Relaxed structures: P63/mmc YCuO2(11-22) on Pbcm CaNb2O4(100)

1 cell of YCuO2(11-22) on 1 of CaNb2O4(100), with [1-100] along [001]; the film is strained by +0.0% and −4.3% in the plane and +1.9% along its normal. The learned potential PET-MAD placed the film on the substrate, for up to three pairs of terminations. DFT then relaxed up to 6 Å on each side of the interface, with the rest of the substrate held and the rest of the film rigid, and the same atoms of each slab alone.

The interface (20 Ca, 22 Cu, 40 Nb, 124 O and 22 Y atoms), relaxed in r2SCAN+rVV10:
228
Lattice="5.8308 0 0 0 11.8797 0 0 0 60.48" pbc="T T F"
Nb 1.459 8.869 7.544
Nb 4.375 8.962 7.544
O 2.969 7.565 8.216
O 5.784 7.565 8.215
O 0.051 10.262 8.22
O 2.867 10.26 8.221
Ca 4.377 5.954 9.312
Ca 1.462 11.871 9.319
Nb 0 8.913 9.96
Nb 2.916 8.912 9.961
O 1.456 1.699 10.717
O 4.369 4.249 10.717
O 4.37 1.692 10.753
O 1.453 4.255 10.75
O 1.458 7.647 10.778
O 4.374 7.618 10.773
O 1.457 10.205 10.777
O 4.372 10.175 10.785
Nb 2.914 2.973 11.475
Nb 5.829 2.974 11.476
Ca 4.374 0.062 12.265
Ca 1.458 5.883 12.264
Nb 1.457 8.948 12.456
Nb 4.373 8.873 12.455
O 0.023 1.648 13.18
O 2.896 1.648 13.181
O 2.937 4.294 13.182
O 5.81 4.294 13.183
O 0.022 7.573 13.278
O 2.896 7.572 13.279
O 2.937 10.247 13.281
O 5.809 10.247 13.281
Nb 4.373 2.925 14.033
Nb 1.458 3.014 14.033
Ca 4.373 5.983 14.196
Ca 1.458 11.837 14.196
Nb 0 8.91 14.967
Nb 2.915 8.91 14.967
O 1.458 1.704 15.686
O 4.373 1.661 15.717
O 4.373 4.236 15.686
O 1.458 4.279 15.717
O 1.458 7.644 15.821
O 4.373 7.601 15.79
O 1.458 10.219 15.79
O 4.373 10.176 15.821
Nb 0 2.97 16.54
Nb 2.915 2.97 16.54
Ca 4.373 0.043 17.312
Ca 1.458 5.897 17.312
Nb 4.373 8.865 17.474
Nb 1.458 8.954 17.474
O 0.027 1.637 18.239
O 2.888 1.637 18.239
O 2.942 4.303 18.239
O 5.804 4.303 18.239
O 0.027 7.576 18.317
O 2.888 7.576 18.317
O 2.942 10.243 18.317
O 5.804 10.243 18.317
Nb 4.373 2.925 19.082
Nb 1.458 3.014 19.082
Ca 4.373 5.983 19.244
Ca 1.458 11.837 19.244
Nb 0 8.91 20.016
Nb 2.915 8.91 20.016
O 1.458 1.704 20.735
O 4.373 4.236 20.735
O 4.373 1.661 20.765
O 1.458 4.279 20.765
O 4.373 7.601 20.839
O 1.458 10.219 20.839
O 1.458 7.644 20.87
O 4.373 10.176 20.87
Nb 0 2.97 21.589
Nb 2.915 2.97 21.589
Ca 4.373 0.043 22.36
Ca 1.458 5.897 22.36
Nb 4.373 8.865 22.522
Nb 1.458 8.954 22.522
O 0.027 1.637 23.288
O 2.888 1.637 23.288
O 2.942 4.303 23.288
O 5.804 4.303 23.288
O 0.027 7.576 23.365
O 2.888 7.576 23.365
O 2.942 10.243 23.365
O 5.804 10.243 23.365
Nb 4.373 2.925 24.13
Nb 1.458 3.014 24.13
Ca 4.373 5.983 24.293
Ca 1.458 11.837 24.293
Nb 0 8.91 25.064
Nb 2.915 8.91 25.064
O 1.458 1.704 25.783
O 4.373 1.661 25.814
O 4.373 4.236 25.783
O 1.458 4.279 25.814
O 1.458 7.644 25.918
O 4.373 7.601 25.887
O 1.458 10.219 25.887
O 4.373 10.176 25.918
Nb 0 2.97 26.637
Nb 2.915 2.97 26.637
Ca 4.373 0.043 27.409
Ca 1.458 5.897 27.409
Nb 4.373 8.865 27.571
Nb 1.458 8.954 27.571
O 0.017 1.633 28.318
O 2.881 1.634 28.317
O 2.933 4.3 28.339
O 5.803 4.296 28.336
O 0.032 7.602 28.411
O 2.9 7.588 28.414
O 2.951 10.219 28.421
O 5.801 10.228 28.413
Nb 4.364 2.914 29.17
Nb 1.45 3.007 29.17
Ca 1.4 11.81 29.238
Ca 4.374 5.989 29.343
Nb 0.025 8.92 30.147
Nb 2.952 8.877 30.145
O 4.316 1.622 30.836
O 1.487 1.659 30.789
O 4.388 4.202 30.844
O 4.457 7.602 30.831
O 1.452 7.658 30.84
O 1.417 4.237 30.919
O 4.406 10.135 30.902
O 1.578 10.255 30.872
Nb 2.915 2.959 31.642
Nb 5.806 2.87 31.663
Ca 3.203 11.551 32.065
Ca 1.078 6.182 32.457
O 2.882 1.601 33.246
O 0.043 1.496 33.258
O 2.953 4.139 33.495
O 5.763 4.109 33.467
O 2.708 7.165 33.527
Cu 2.602 8.895 33.94
Nb 1.457 2.851 34.022
O 2.605 10.7 34.203
Nb 4.332 2.618 34.346
Y 3.904 5.883 34.618
Y 0.772 11.784 34.832
O 0.102 6.574 34.88
Cu 0.119 8.32 35.413
O 4.558 0.862 35.459
O 5.73 10.061 35.946
O 4.606 4.032 35.998
Cu 2.111 2.2 36.339
Y 3.651 10.895 36.251
Y 0.785 5.106 36.426
Cu 5.631 2.241 36.482
O 2.796 6.02 36.571
O 1.803 0.136 36.753
Cu 2.704 7.742 37.147
O 2.752 9.433 37.764
O 1.751 3.512 37.851
Y 3.68 4.494 38.034
Y 0.799 10.513 38.04
O 5.667 5.544 38.332
O 4.629 11.463 38.317
Cu 4.681 1.317 38.806
Cu 5.688 7.262 38.896
O 4.656 3.001 39.442
O 5.693 8.968 39.462
Y 0.8 4.033 39.76
Y 3.717 9.974 39.759
O 2.773 5.032 40.058
O 1.743 10.973 40.057
Cu 1.751 0.804 40.615
Cu 2.768 6.742 40.616
O 1.74 2.514 41.174
O 2.777 8.454 41.173
Y 3.716 3.512 41.472
Y 0.802 9.453 41.471
O 5.689 4.511 41.77
O 4.658 10.451 41.769
Cu 4.666 0.283 42.327
Cu 5.684 6.221 42.328
O 4.656 1.993 42.886
O 5.693 7.933 42.885
Y 0.8 2.991 43.184
Y 3.717 8.932 43.183
O 2.773 3.99 43.482
O 1.743 9.93 43.481
Cu 2.768 5.7 44.04
Cu 1.751 11.641 44.039
O 1.74 1.472 44.598
O 2.777 7.412 44.596
Y 3.716 2.47 44.896
Y 0.802 8.411 44.895
O 5.689 3.469 45.194
O 4.658 9.409 45.193
Cu 5.684 5.179 45.752
Cu 4.666 11.12 45.751
O 4.656 0.951 46.31
O 5.693 6.891 46.309
Y 0.8 1.949 46.608
Y 3.717 7.889 46.607
O 2.773 2.948 46.906
O 1.743 8.888 46.905
Cu 1.779 10.6 47.42
Cu 2.759 4.673 47.459
O 1.801 0.433 47.97
O 2.777 6.386 48.019
Y 3.73 1.521 48.348
Y 0.798 7.378 48.302
O 5.733 2.406 48.64
O 4.657 8.379 48.615
Cu 5.757 4.133 49.168
Cu 4.678 10.088 49.202
O 5.703 5.842 49.741
O 4.628 11.826 49.755
Y 0.856 0.746 49.883
Y 3.713 6.859 50.114
O 1.705 7.859 50.348
O 2.729 1.869 50.366
Cu 2.655 3.635 50.715
Cu 1.535 9.575 50.906
O 2.628 5.319 51.284
O 1.619 11.3 51.366
Y 0.797 6.397 51.628
Y 3.58 0.078 51.728
O 4.777 7.395 51.958
Cu 4.768 9.156 52.371
O 4.646 10.811 52.978

The strained slab of P63/mmc YCuO2(11-22) alone (22 Cu, 44 O and 22 Y atoms), relaxed in r2SCAN+rVV10:
88
Lattice="5.8308 0 0 0 11.8797 0 0 0 33.6" pbc="T T F"
O 2.74 6.95 7.03
Cu 2.647 8.617 7.623
O 2.645 10.379 8.034
Y 3.865 5.857 8.256
Y 0.823 11.417 8.345
O 5.82 6.517 8.618
O 4.811 0.598 8.704
Cu 0.093 8.235 9.095
Cu 4.796 2.29 9.244
O 4.742 4.05 9.615
O 5.753 9.958 9.629
Y 3.729 10.92 9.849
Y 0.752 5.227 10.123
O 1.753 0.09 10.232
O 2.833 5.966 10.236
Cu 2.76 7.721 10.748
Cu 1.68 1.799 10.805
O 1.685 3.523 11.338
O 2.782 9.419 11.364
Y 3.712 4.368 11.616
Y 0.817 10.438 11.667
O 5.617 5.497 12.039
O 4.66 11.405 11.952
Cu 4.687 1.236 12.503
Cu 5.654 7.214 12.574
O 4.666 2.947 13.077
O 5.709 8.93 13.079
Y 0.807 3.972 13.372
Y 3.724 9.912 13.371
O 2.78 4.971 13.67
O 1.75 10.911 13.669
Cu 1.758 0.742 14.227
Cu 2.775 6.681 14.229
O 1.748 2.453 14.786
O 2.784 8.393 14.785
Y 3.723 3.451 15.084
Y 0.809 9.391 15.083
O 5.696 4.45 15.382
O 4.665 10.39 15.382
Cu 4.673 0.221 15.939
Cu 5.691 6.16 15.941
O 4.663 1.932 16.498
O 5.7 7.872 16.497
Y 0.807 2.93 16.796
Y 3.724 8.87 16.795
O 2.78 3.928 17.094
O 1.75 9.869 17.093
Cu 2.775 5.639 17.653
Cu 1.758 11.58 17.651
O 1.748 1.411 18.21
O 2.784 7.351 18.209
Y 3.723 2.408 18.508
Y 0.809 8.349 18.507
O 5.696 3.407 18.806
O 4.665 9.348 18.805
Cu 5.691 5.117 19.365
Cu 4.673 11.059 19.363
O 4.663 0.89 19.922
O 5.7 6.83 19.921
Y 0.807 1.887 20.22
Y 3.724 7.828 20.219
O 2.78 2.886 20.518
O 1.75 8.827 20.517
Cu 1.786 10.539 21.032
Cu 2.766 4.611 21.071
O 1.808 0.372 21.582
O 2.784 6.325 21.631
Y 0.805 7.316 21.915
Y 3.737 1.459 21.961
O 4.664 8.318 22.227
O 5.74 2.345 22.252
Cu 5.764 4.071 22.78
Cu 4.685 10.026 22.814
O 5.71 5.78 23.354
O 4.635 11.764 23.367
Y 0.863 0.684 23.495
Y 3.72 6.798 23.726
O 2.736 1.807 23.978
O 1.712 7.797 23.96
Cu 2.662 3.573 24.327
Cu 1.542 9.514 24.518
O 2.635 5.257 24.896
O 1.627 11.239 24.978
Y 0.804 6.336 25.24
Y 3.587 0.017 25.34
O 4.784 7.334 25.57
Cu 4.775 9.094 25.983
O 4.653 10.75 26.59

The interface (20 Ca, 22 Cu, 40 Nb, 124 O and 22 Y atoms), relaxed in r2SCAN+rVV10:
228
Lattice="5.8308 0 0 0 11.8797 0 0 0 60.48" pbc="T T F"
Nb 0 8.914 6.879
Nb 2.915 8.914 6.878
O 1.459 7.575 7.543
O 4.374 7.622 7.518
O 1.456 10.199 7.523
O 4.371 10.25 7.543
Ca 4.371 0.111 9.197
Ca 1.457 5.83 9.193
Nb 1.457 8.943 9.262
Nb 4.372 8.878 9.261
O 0.011 1.627 10.099
O 2.905 1.631 10.099
O 2.923 4.316 10.097
O 5.818 4.312 10.095
O 0.023 7.585 10.082
O 2.891 7.584 10.083
O 2.938 10.239 10.087
O 5.805 10.239 10.087
Nb 4.373 2.925 10.867
Nb 1.458 3.018 10.867
Ca 4.373 5.969 11.029
Ca 1.456 11.853 11.033
Nb 0 8.91 11.8
Nb 2.915 8.911 11.8
O 1.461 1.709 12.518
O 4.375 1.671 12.53
O 4.374 4.231 12.517
O 1.457 4.267 12.532
O 1.459 7.638 12.631
O 4.373 7.604 12.619
O 1.456 10.216 12.622
O 4.372 10.18 12.636
Nb 0 2.97 13.361
Nb 2.915 2.97 13.361
Ca 4.373 0.043 14.133
Ca 1.458 5.897 14.133
Nb 4.373 8.865 14.295
Nb 1.458 8.954 14.295
O 0.027 1.637 15.06
O 2.888 1.637 15.06
O 2.942 4.303 15.06
O 5.804 4.303 15.06
O 0.027 7.576 15.138
O 2.888 7.576 15.138
O 2.942 10.243 15.138
O 5.804 10.243 15.138
Nb 4.373 2.925 15.903
Nb 1.458 3.014 15.903
Ca 4.373 5.983 16.065
Ca 1.458 11.837 16.065
Nb 0 8.91 16.837
Nb 2.915 8.91 16.837
O 1.458 1.704 17.556
O 4.373 1.661 17.586
O 4.373 4.236 17.556
O 1.458 4.279 17.586
O 1.458 7.644 17.691
O 4.373 7.601 17.66
O 1.458 10.219 17.66
O 4.373 10.176 17.691
Nb 0 2.97 18.41
Nb 2.915 2.97 18.41
Ca 4.373 0.043 19.181
Ca 1.458 5.897 19.181
Nb 4.373 8.865 19.344
Nb 1.458 8.954 19.344
O 0.027 1.637 20.109
O 2.888 1.637 20.109
O 2.942 4.303 20.109
O 5.804 4.303 20.109
O 0.027 7.576 20.186
O 2.888 7.576 20.186
O 2.942 10.243 20.186
O 5.804 10.243 20.186
Nb 4.373 2.925 20.951
Nb 1.458 3.014 20.951
Ca 4.373 5.983 21.114
Ca 1.458 11.837 21.114
Nb 0 8.91 21.885
Nb 2.915 8.91 21.885
O 1.458 1.704 22.604
O 4.373 1.661 22.635
O 4.373 4.236 22.604
O 1.458 4.279 22.635
O 1.458 7.644 22.739
O 4.373 7.601 22.708
O 1.458 10.219 22.708
O 4.373 10.176 22.739
Nb 0 2.97 23.458
Nb 2.915 2.97 23.458
Ca 4.373 0.043 24.23
Ca 1.458 5.897 24.23
Nb 4.373 8.865 24.392
Nb 1.458 8.954 24.392
O 0.027 1.637 25.157
O 2.888 1.637 25.157
O 2.942 4.303 25.157
O 5.804 4.303 25.157
O 0.027 7.576 25.235
O 2.888 7.576 25.235
O 2.942 10.243 25.235
O 5.804 10.243 25.235
Nb 4.373 2.925 26
Nb 1.458 3.014 26
Ca 4.373 5.983 26.162
Ca 1.458 11.837 26.162
Nb 0 8.91 26.934
Nb 2.915 8.91 26.934
O 1.461 1.698 27.637
O 4.376 4.24 27.638
O 4.375 1.649 27.666
O 1.459 4.279 27.674
O 4.373 7.623 27.762
O 1.456 7.665 27.801
O 4.373 10.143 27.804
O 1.457 10.192 27.769
Nb 2.927 2.966 28.489
Nb 5.825 2.963 28.488
Ca 4.373 0.022 29.262
Ca 1.448 5.897 29.285
Nb 1.455 8.937 29.468
Nb 4.37 8.851 29.47
O 0.023 1.613 30.169
O 2.905 1.622 30.165
O 2.97 4.297 30.179
O 5.777 4.289 30.176
O 0.001 7.564 30.225
O 2.901 7.565 30.212
O 2.921 10.23 30.204
O 5.821 10.229 30.207
Nb 1.461 3.014 30.964
Ca 1.458 11.821 31.029
Nb 4.386 2.891 31.093
Ca 4.348 5.965 31.146
O 1.508 1.712 32.499
O 1.422 4.282 32.578
O 4.412 4.252 32.692
O 4.318 1.611 32.913
Nb 2.808 3.083 33.508
Nb 0.193 2.951 33.576
O 1.592 1.652 34.848
O 2.576 6.472 35.036
Y 3.625 0.893 35.096
O 4.558 2.855 35.099
Y 0.777 7.571 35.234
Cu 1.76 4.733 35.307
O 4.76 8.672 35.504
Cu 5.191 4.423 35.909
Cu 4.938 10.298 36.19
O 5.642 6.12 36.532
O 4.955 0.167 36.656
Y 3.675 7.194 36.768
Y 0.805 1.701 36.902
O 1.662 8.212 37.115
O 2.931 2.1 37.187
Cu 2.91 3.913 37.544
Cu 1.606 9.964 37.621
O 1.69 11.697 38.136
O 2.777 5.614 38.23
Y 0.803 6.615 38.545
Y 3.738 0.625 38.562
O 4.662 7.627 38.834
O 5.646 1.744 38.948
Cu 4.711 9.328 39.402
Cu 5.623 3.439 39.491
O 5.701 5.158 39.966
O 4.686 11.026 39.993
Y 0.808 0.198 40.246
Y 3.725 6.139 40.245
O 2.781 1.197 40.544
O 1.75 7.137 40.543
Cu 2.776 2.907 41.103
Cu 1.758 8.848 41.101
O 2.785 4.619 41.659
O 1.748 10.559 41.66
Y 0.81 5.618 41.957
Y 3.723 11.557 41.958
O 5.696 0.676 42.256
O 4.666 6.616 42.255
Cu 5.691 2.386 42.815
Cu 4.674 8.327 42.813
O 5.7 4.098 43.37
O 4.664 10.038 43.372
Y 3.725 5.097 43.669
Y 0.808 11.036 43.67
O 2.781 0.155 43.968
O 1.75 6.095 43.967
Cu 2.776 1.865 44.526
Cu 1.758 7.806 44.525
O 2.785 3.577 45.083
O 1.748 9.517 45.084
Y 0.81 4.575 45.381
Y 3.723 10.514 45.382
O 4.666 5.574 45.679
O 5.696 11.513 45.68
Cu 5.691 1.344 46.238
Cu 4.674 7.285 46.237
O 5.7 3.056 46.795
O 4.664 8.996 46.796
Y 3.725 4.054 47.093
Y 0.808 9.993 47.094
O 1.75 5.053 47.391
O 2.781 10.992 47.392
Cu 2.766 0.838 47.945
Cu 1.786 6.765 47.906
O 2.784 2.551 48.505
O 1.808 8.478 48.456
Y 0.806 3.542 48.788
Y 3.738 9.565 48.835
O 4.664 4.544 49.101
O 5.741 10.451 49.126
Cu 5.765 0.298 49.654
Cu 4.686 6.253 49.688
O 5.711 2.007 50.227
O 4.636 7.991 50.241
Y 0.863 8.79 50.369
Y 3.721 3.024 50.6
O 1.712 4.024 50.834
O 2.737 9.913 50.852
Cu 2.663 11.679 51.201
Cu 1.543 5.74 51.392
O 2.636 1.484 51.77
O 1.627 7.465 51.852
Y 0.804 2.562 52.114
Y 3.587 8.123 52.214
O 4.785 3.56 52.444
Cu 4.776 5.321 52.857
O 4.653 6.976 53.464
